Relaxed point defects in WS2 (P63/mmc)

Each is one defect in a periodic cell, named by the atoms that it adds and removes. Nearby atoms may have rearranged, and its site needn't be the most stable one. Unless it was free, the lattice is the bulk crystal's, which may come from another functional.

One interstitial Co atom (CoS36W18, charge +3), loosely relaxed in r2SCAN+rVV10:
55
Lattice="9.5099 0 0 4.7549 8.2358 0 0 0 12.4916" pbc="T T T"
Co 14.24 8.216 -0.001
S 1.536 0.891 1.545
S 4.76 0.916 1.529
S 7.997 0.889 1.537
S 3.168 3.669 1.528
S 6.36 3.674 1.523
S 4.764 6.489 1.542
S 9.52 3.67 1.551
S 7.933 6.417 1.553
S 11.105 6.417 1.554
W 3.175 1.836 3.075
W 6.337 1.837 3.069
W 9.507 1.848 3.129
W 4.755 4.57 3.067
W 7.928 4.58 3.1
W 11.1 4.58 3.104
W 6.351 7.313 3.132
W 9.514 7.33 3.105
W 12.673 7.323 3.131
S 4.765 0.946 4.644
S 3.196 3.661 4.643
S 6.328 3.659 4.638
S 1.606 0.935 4.659
S 7.912 0.938 4.664
S 9.516 3.683 4.673
S 4.759 6.39 4.662
S 7.944 6.407 4.675
S 11.093 6.41 4.676
S 3.173 1.825 7.811
S 6.32 1.829 7.811
S 9.505 1.843 7.825
S 4.749 4.552 7.811
S 7.939 4.578 7.842
S 11.07 4.575 7.841
S 6.353 7.302 7.822
S 9.502 7.291 7.842
S 12.656 7.3 7.823
W 1.593 0.915 9.358
W 4.752 0.907 9.382
W 7.913 0.921 9.352
W 3.162 3.659 9.381
W 6.34 3.658 9.382
W 9.507 3.664 9.415
W 4.759 6.388 9.354
W 7.927 6.399 9.414
W 11.088 6.399 9.413
S 3.161 1.822 10.932
S 6.332 1.822 10.932
S 9.5 1.752 10.949
S 4.747 4.568 10.932
S 6.272 7.344 10.949
S 12.734 7.351 10.932
S 7.907 4.561 10.962
S 11.094 4.565 10.958
S 9.504 7.32 10.956

One interstitial Co atom (CoS36W18, charge +1, atomic moments summing to 1.9 μB), loosely relaxed in r2SCAN+rVV10:
55
Lattice="9.5099 0 0 4.7549 8.2358 0 0 0 12.4916" pbc="T T T"
Co 3.073 1.814 0.479
S 1.509 0.839 1.597
S 4.765 0.897 1.58
S 7.908 0.898 1.593
S 6.337 3.648 1.59
S 9.5 3.637 1.586
S 3.186 3.685 1.594
S 4.748 6.383 1.6
S 7.91 6.382 1.589
S 11.085 6.389 1.586
W 7.917 4.551 3.146
W 11.074 4.552 3.145
W 9.488 7.29 3.145
W 12.663 7.297 3.15
W 3.152 1.808 3.176
W 6.33 1.82 3.15
W 9.483 1.807 3.156
W 4.759 4.555 3.163
W 6.326 7.278 3.17
S 1.572 0.894 4.717
S 4.747 0.893 4.707
S 7.91 0.893 4.714
S 3.159 3.646 4.712
S 6.344 3.64 4.718
S 9.505 3.642 4.712
S 4.738 6.386 4.723
S 7.929 6.38 4.718
S 11.082 6.385 4.706
S 3.186 1.815 7.794
S 6.363 1.817 7.786
S 9.515 1.816 7.789
S 4.777 4.566 7.785
S 7.938 4.559 7.799
S 11.098 4.565 7.787
S 6.351 7.296 7.788
S 9.524 7.294 7.786
S 12.69 7.303 7.797
W 1.587 0.893 9.337
W 4.796 0.89 9.334
W 3.188 3.674 9.333
W 7.943 0.904 9.356
W 6.356 3.647 9.354
W 9.529 3.647 9.355
W 4.773 6.393 9.354
W 7.942 6.396 9.354
W 11.11 6.392 9.354
S 3.197 1.821 10.84
S 6.353 1.81 10.91
S 9.526 1.81 10.911
S 4.765 4.561 10.909
S 7.937 4.559 10.914
S 11.11 4.559 10.912
S 6.351 7.307 10.909
S 9.525 7.304 10.912
S 12.692 7.302 10.915

One interstitial Co atom (CoS36W18, atomic moments summing to 0.9 μB), loosely relaxed in r2SCAN+rVV10:
55
Lattice="9.5099 0 0 4.7549 8.2358 0 0 0 12.4916" pbc="T T T"
Co 3.159 1.805 0.527
S 1.558 0.884 1.541
S 4.78 0.895 1.542
S 3.18 3.665 1.542
S 7.93 0.906 1.572
S 6.342 3.645 1.566
S 9.518 3.645 1.569
S 4.763 6.389 1.571
S 7.93 6.394 1.568
S 11.1 6.391 1.57
W 6.341 1.813 3.128
W 9.505 1.813 3.134
W 4.757 4.556 3.128
W 7.923 4.555 3.122
W 11.09 4.555 3.132
W 6.34 7.295 3.133
W 9.507 7.297 3.132
W 12.68 7.301 3.126
W 3.168 1.808 3.16
S 1.583 0.895 4.693
S 4.763 0.895 4.69
S 7.926 0.896 4.69
S 3.173 3.649 4.69
S 6.346 3.646 4.687
S 9.51 3.648 4.688
S 4.754 6.389 4.69
S 7.93 6.385 4.688
S 11.104 6.392 4.69
S 3.167 1.811 7.82
S 6.342 1.815 7.808
S 9.502 1.814 7.809
S 4.759 4.557 7.808
S 7.923 4.556 7.819
S 11.085 4.558 7.809
S 6.337 7.293 7.808
S 9.507 7.293 7.808
S 12.677 7.3 7.814
W 1.574 0.891 9.365
W 4.769 0.89 9.363
W 7.925 0.902 9.374
W 6.34 3.643 9.376
W 9.514 3.642 9.377
W 3.17 3.66 9.365
W 4.759 6.387 9.373
W 7.925 6.393 9.376
W 11.094 6.388 9.371
S 3.168 1.81 10.915
S 6.334 1.805 10.932
S 9.508 1.804 10.934
S 4.748 4.555 10.933
S 7.922 4.555 10.936
S 11.095 4.557 10.933
S 6.333 7.303 10.933
S 9.51 7.302 10.932
S 12.676 7.3 10.932

One interstitial Co atom (CoS36W18, charge +2, atomic moments summing to 2.8 μB), loosely relaxed in r2SCAN+rVV10:
55
Lattice="9.5099 0 0 4.7549 8.2358 0 0 0 12.4916" pbc="T T T"
Co 3.158 1.814 0.479
S 1.526 0.869 1.604
S 4.808 0.873 1.604
S 7.925 0.908 1.602
S 3.17 3.708 1.602
S 6.348 3.652 1.594
S 9.506 3.652 1.595
S 4.759 6.39 1.6
S 7.926 6.388 1.594
S 11.092 6.392 1.598
W 3.164 1.812 3.174
W 6.343 1.829 3.161
W 9.494 1.828 3.163
W 4.768 4.557 3.159
W 7.921 4.56 3.153
W 11.072 4.56 3.161
W 6.342 7.287 3.162
W 9.498 7.289 3.162
W 12.673 7.301 3.152
S 1.584 0.902 4.716
S 4.753 0.903 4.716
S 7.922 0.898 4.717
S 3.17 3.648 4.713
S 6.345 3.652 4.724
S 9.506 3.652 4.726
S 4.751 6.392 4.717
S 7.924 6.39 4.726
S 11.095 6.394 4.719
S 3.172 1.807 7.787
S 6.352 1.809 7.782
S 9.501 1.808 7.782
S 4.765 4.559 7.782
S 7.927 4.552 7.795
S 11.088 4.558 7.781
S 6.337 7.286 7.783
S 9.514 7.284 7.781
S 12.68 7.295 7.793
W 1.566 0.881 9.326
W 4.788 0.879 9.326
W 6.345 3.641 9.35
W 9.518 3.639 9.349
W 3.175 3.672 9.326
W 7.93 6.389 9.349
W 7.93 0.896 9.351
W 4.761 6.385 9.351
W 11.1 6.385 9.351
S 3.173 1.808 10.806
S 6.341 1.803 10.903
S 9.509 1.803 10.904
S 4.754 4.554 10.905
S 7.926 4.552 10.907
S 11.096 4.554 10.907
S 6.337 7.297 10.904
S 9.513 7.295 10.906
S 12.68 7.296 10.911

One interstitial Co atom (CoS76W38, charge -1), loosely relaxed in r2SCAN+rVV10:
115
Lattice="-11.0948 -8.2358 0 -12.6798 5.4905 0 -6.3399 0 -12.4916" pbc="T T T"
Co -26.95 -0.919 -11.944
S -15.894 -7.348 -11.009
S -17.433 -4.574 -10.952
S -14.26 -4.526 -11.008
S -25.312 -1.855 -11.006
S -23.771 0.916 -10.95
S -23.772 -4.58 -10.942
S -20.603 -4.576 -10.941
S -22.185 -1.829 -10.941
S -19.017 -1.83 -10.941
S -15.85 -1.829 -10.941
S -12.673 -1.829 -10.942
S -9.507 -1.83 -10.94
S -20.603 0.915 -10.941
S -17.433 0.915 -10.941
S -14.262 0.914 -10.941
S -11.091 0.915 -10.941
S -7.925 0.917 -10.941
S -19.017 3.657 -10.941
S -15.848 3.659 -10.95
W -17.432 -6.396 -9.379
W -14.262 -6.406 -9.39
W -25.362 -3.665 -9.378
W -22.187 -3.661 -9.381
W -19.018 -3.66 -9.381
W -15.853 -3.664 -9.378
W -12.67 -3.663 -9.379
W -23.771 -0.905 -9.378
W -20.6 -0.916 -9.378
W -17.432 -0.913 -9.378
W -14.26 -0.916 -9.382
W -11.092 -0.913 -9.377
W -7.921 -0.915 -9.38
W -22.186 1.832 -9.38
W -19.019 1.829 -9.377
W -15.846 1.829 -9.381
W -12.675 1.829 -9.378
W -9.507 1.829 -9.377
W -17.427 4.571 -9.377
S -15.84 -7.316 -7.828
S -20.601 -4.575 -7.818
S -17.433 -4.574 -7.817
S -14.263 -4.586 -7.829
S -11.092 -4.574 -7.816
S -25.366 -1.826 -7.828
S -22.189 -1.832 -7.818
S -19.016 -1.832 -7.817
S -15.845 -1.831 -7.819
S -12.679 -1.831 -7.817
S -9.507 -1.831 -7.818
S -20.604 0.914 -7.816
S -17.431 0.916 -7.816
S -14.262 0.914 -7.818
S -11.092 0.915 -7.815
S -7.92 0.914 -7.817
S -19.017 3.661 -7.817
S -15.847 3.659 -7.817
S -12.677 3.661 -7.817
S -17.437 -6.407 -4.686
S -14.268 -6.404 -4.686
S -11.101 -6.403 -4.691
S -22.191 -3.664 -4.691
S -19.021 -3.664 -4.69
S -15.853 -3.659 -4.685
S -12.682 -3.66 -4.685
S -9.516 -3.658 -4.691
S -20.606 -0.914 -4.675
S -17.433 -0.913 -4.689
S -14.266 -0.914 -4.686
S -11.098 -0.914 -4.686
S -7.927 -0.916 -4.686
S -4.756 -0.914 -4.685
S -19.017 1.833 -4.691
S -15.851 1.831 -4.685
S -12.682 1.83 -4.686
S -9.512 1.831 -4.686
S -14.266 4.577 -4.686
W -12.684 -7.319 -3.125
W -20.607 -4.573 -3.126
W -17.438 -4.578 -3.124
W -14.268 -4.575 -3.123
W -11.095 -4.577 -3.125
W -7.927 -4.566 -3.129
W -22.201 -1.834 -3.13
W -19.014 -1.835 -3.128
W -15.85 -1.829 -3.124
W -12.683 -1.83 -3.123
W -9.514 -1.83 -3.125
W -6.341 -1.83 -3.124
W -17.44 0.914 -3.125
W -14.268 0.915 -3.123
W -11.097 0.915 -3.123
W -7.928 0.914 -3.123
W -4.758 0.915 -3.123
W -15.851 3.661 -3.124
W -12.682 3.66 -3.125
S -14.267 -6.404 -1.561
S -11.095 -6.407 -1.562
S -22.192 -3.657 -1.562
S -19.021 -3.658 -1.561
S -15.853 -3.659 -1.561
S -12.68 -3.661 -1.561
S -9.509 -3.66 -1.562
S -6.344 -3.661 -1.561
S -17.438 -0.916 -1.561
S -14.266 -0.914 -1.559
S -11.097 -0.914 -1.561
S -7.927 -0.916 -1.561
S -4.756 -0.915 -1.561
S -15.853 1.83 -1.561
S -12.681 1.831 -1.561
S -9.511 1.833 -1.561
S -6.342 1.83 -1.561
S -14.265 4.577 -1.562
S -20.609 -0.915 -1.541

One interstitial Co atom (CoS36W18, charge +2, atomic moments summing to 2.8 μB), relaxed in HSE06:
55
Lattice="9.5099 0 0 4.7549 8.2358 0 0 0 12.4916" pbc="T T T"
Co 3.167 1.816 0.43
S 7.923 0.903 1.645
S 6.345 3.649 1.637
S 9.503 3.649 1.635
S 4.756 6.388 1.644
S 7.924 6.384 1.635
S 11.091 6.39 1.639
S 1.532 0.87 1.671
S 4.806 0.868 1.669
S 3.168 3.708 1.669
W 3.163 1.81 3.201
W 6.347 1.825 3.188
W 9.49 1.824 3.188
W 4.769 4.56 3.188
W 7.92 4.557 3.175
W 11.069 4.562 3.188
W 6.339 7.281 3.188
W 9.5 7.281 3.188
W 12.672 7.299 3.18
S 1.578 0.896 4.725
S 4.758 0.895 4.725
S 7.922 0.896 4.726
S 6.348 3.65 4.731
S 9.501 3.649 4.731
S 3.168 3.651 4.723
S 4.751 6.389 4.727
S 7.924 6.381 4.733
S 11.093 6.389 4.728
S 3.173 1.81 7.776
S 6.358 1.814 7.774
S 9.495 1.812 7.774
S 4.77 4.567 7.773
S 7.928 4.556 7.791
S 11.085 4.567 7.773
S 6.336 7.284 7.774
S 9.517 7.283 7.773
S 12.68 7.299 7.791
W 1.559 0.88 9.294
W 4.795 0.878 9.295
W 7.93 0.9 9.329
W 6.345 3.643 9.326
W 9.519 3.642 9.325
W 3.176 3.682 9.295
W 4.762 6.387 9.328
W 7.931 6.394 9.325
W 11.098 6.387 9.328
S 3.172 1.81 10.731
S 6.341 1.806 10.862
S 9.512 1.805 10.861
S 4.754 4.555 10.863
S 7.928 4.555 10.864
S 11.098 4.555 10.865
S 6.339 7.301 10.862
S 9.513 7.3 10.865
S 12.68 7.298 10.87

One interstitial Co atom (CoS36W18, charge +1, atomic moments summing to 1.9 μB), loosely relaxed in HSE06:
55
Lattice="9.5099 0 0 4.7549 8.2358 0 0 0 12.4916" pbc="T T T"
Co 3.042 1.792 0.423
S 4.766 0.883 1.645
S 7.902 0.895 1.643
S 6.328 3.643 1.639
S 9.49 3.634 1.637
S 4.741 6.377 1.648
S 7.902 6.379 1.639
S 11.076 6.383 1.636
S 1.481 0.835 1.664
S 3.168 3.681 1.655
W 3.141 1.8 3.194
W 6.324 1.814 3.183
W 9.467 1.809 3.197
W 7.908 4.549 3.177
W 4.75 4.551 3.191
W 11.063 4.55 3.179
W 6.316 7.269 3.203
W 9.483 7.284 3.179
W 12.655 7.292 3.181
S 1.562 0.889 4.728
S 4.736 0.89 4.716
S 7.897 0.887 4.73
S 3.15 3.638 4.719
S 6.335 3.638 4.728
S 9.492 3.644 4.729
S 4.729 6.378 4.735
S 7.919 6.373 4.732
S 11.074 6.381 4.72
S 3.198 1.82 7.775
S 6.381 1.824 7.776
S 9.522 1.822 7.778
S 4.792 4.576 7.774
S 7.948 4.565 7.791
S 11.104 4.574 7.773
S 6.36 7.299 7.777
S 9.535 7.293 7.774
S 12.701 7.31 7.792
W 1.597 0.898 9.301
W 4.812 0.892 9.297
W 7.954 0.91 9.33
W 3.199 3.685 9.294
W 6.366 3.652 9.326
W 9.54 3.652 9.325
W 4.785 6.398 9.328
W 7.952 6.402 9.326
W 11.118 6.395 9.326
S 3.214 1.83 10.764
S 6.361 1.814 10.863
S 9.541 1.815 10.863
S 4.773 4.564 10.861
S 7.948 4.564 10.867
S 11.123 4.562 10.863
S 6.364 7.316 10.863
S 9.535 7.312 10.864
S 12.701 7.307 10.869

One interstitial Co atom (CoS36W18, atomic moments summing to 1 μB), loosely relaxed in HSE06:
55
Lattice="9.5099 0 0 4.7549 8.2358 0 0 0 12.4916" pbc="T T T"
Co 3.153 1.802 0.522
S 1.554 0.881 1.569
S 4.776 0.895 1.577
S 7.929 0.904 1.598
S 6.34 3.643 1.593
S 9.515 3.644 1.594
S 3.177 3.662 1.577
S 4.761 6.388 1.597
S 7.929 6.392 1.594
S 11.098 6.389 1.597
W 6.34 1.813 3.134
W 9.503 1.814 3.141
W 4.756 4.555 3.134
W 7.921 4.554 3.128
W 11.088 4.554 3.139
W 6.339 7.294 3.139
W 9.505 7.295 3.138
W 12.679 7.3 3.133
W 3.166 1.807 3.167
S 1.581 0.895 4.68
S 4.763 0.894 4.677
S 7.925 0.896 4.677
S 3.172 3.649 4.678
S 6.345 3.645 4.673
S 9.508 3.647 4.676
S 4.754 6.388 4.676
S 7.929 6.384 4.675
S 11.101 6.39 4.675
S 3.168 1.811 7.832
S 6.345 1.816 7.822
S 9.504 1.814 7.824
S 4.76 4.559 7.822
S 7.924 4.557 7.833
S 11.086 4.559 7.822
S 6.338 7.296 7.823
S 9.508 7.294 7.821
S 12.678 7.301 7.829
W 1.577 0.893 9.36
W 4.771 0.891 9.356
W 7.928 0.903 9.367
W 6.342 3.644 9.369
W 9.516 3.643 9.369
W 3.172 3.661 9.357
W 4.761 6.389 9.367
W 7.928 6.394 9.369
W 11.095 6.389 9.364
S 3.173 1.813 10.883
S 6.336 1.806 10.905
S 9.51 1.806 10.906
S 4.75 4.556 10.906
S 7.924 4.556 10.908
S 11.096 4.558 10.906
S 6.335 7.304 10.906
S 9.512 7.303 10.905
S 12.677 7.3 10.905

One interstitial Co atom (CoS36W18, charge -1), loosely relaxed in HSE06:
55
Lattice="9.5099 0 0 4.7549 8.2358 0 0 0 12.4916" pbc="T T T"
Co 3.159 1.822 0.565
S 1.536 0.889 1.512
S 4.802 0.9 1.515
S 3.18 3.704 1.512
S 7.926 0.922 1.585
S 6.344 3.662 1.578
S 9.512 3.662 1.575
S 4.76 6.402 1.584
S 7.928 6.406 1.575
S 11.098 6.406 1.586
W 3.166 1.824 3.095
W 6.339 1.837 3.125
W 9.504 1.836 3.125
W 4.761 4.568 3.124
W 7.925 4.573 3.118
W 11.088 4.565 3.12
W 6.344 7.31 3.123
W 9.5 7.315 3.121
W 12.68 7.318 3.119
S 1.601 0.923 4.646
S 4.741 0.923 4.646
S 3.172 3.641 4.646
S 7.926 0.914 4.664
S 6.346 3.663 4.664
S 9.511 3.662 4.661
S 4.757 6.406 4.662
S 7.927 6.405 4.66
S 11.097 6.405 4.658
S 6.338 1.832 7.835
S 9.507 1.831 7.834
S 4.755 4.574 7.836
S 7.924 4.576 7.84
S 11.092 4.575 7.836
S 6.338 7.319 7.833
S 9.508 7.321 7.835
S 12.678 7.32 7.837
S 3.168 1.831 7.85
W 1.583 0.915 9.378
W 4.76 0.916 9.38
W 7.927 0.922 9.377
W 3.171 3.668 9.382
W 6.341 3.662 9.377
W 9.515 3.661 9.378
W 4.76 6.407 9.376
W 7.926 6.413 9.377
W 11.095 6.408 9.374
S 6.335 1.828 10.918
S 9.511 1.825 10.919
S 4.752 4.574 10.918
S 7.924 4.576 10.917
S 11.095 4.576 10.918
S 6.337 7.324 10.919
S 9.51 7.322 10.918
S 12.678 7.32 10.914
S 3.163 1.829 10.958
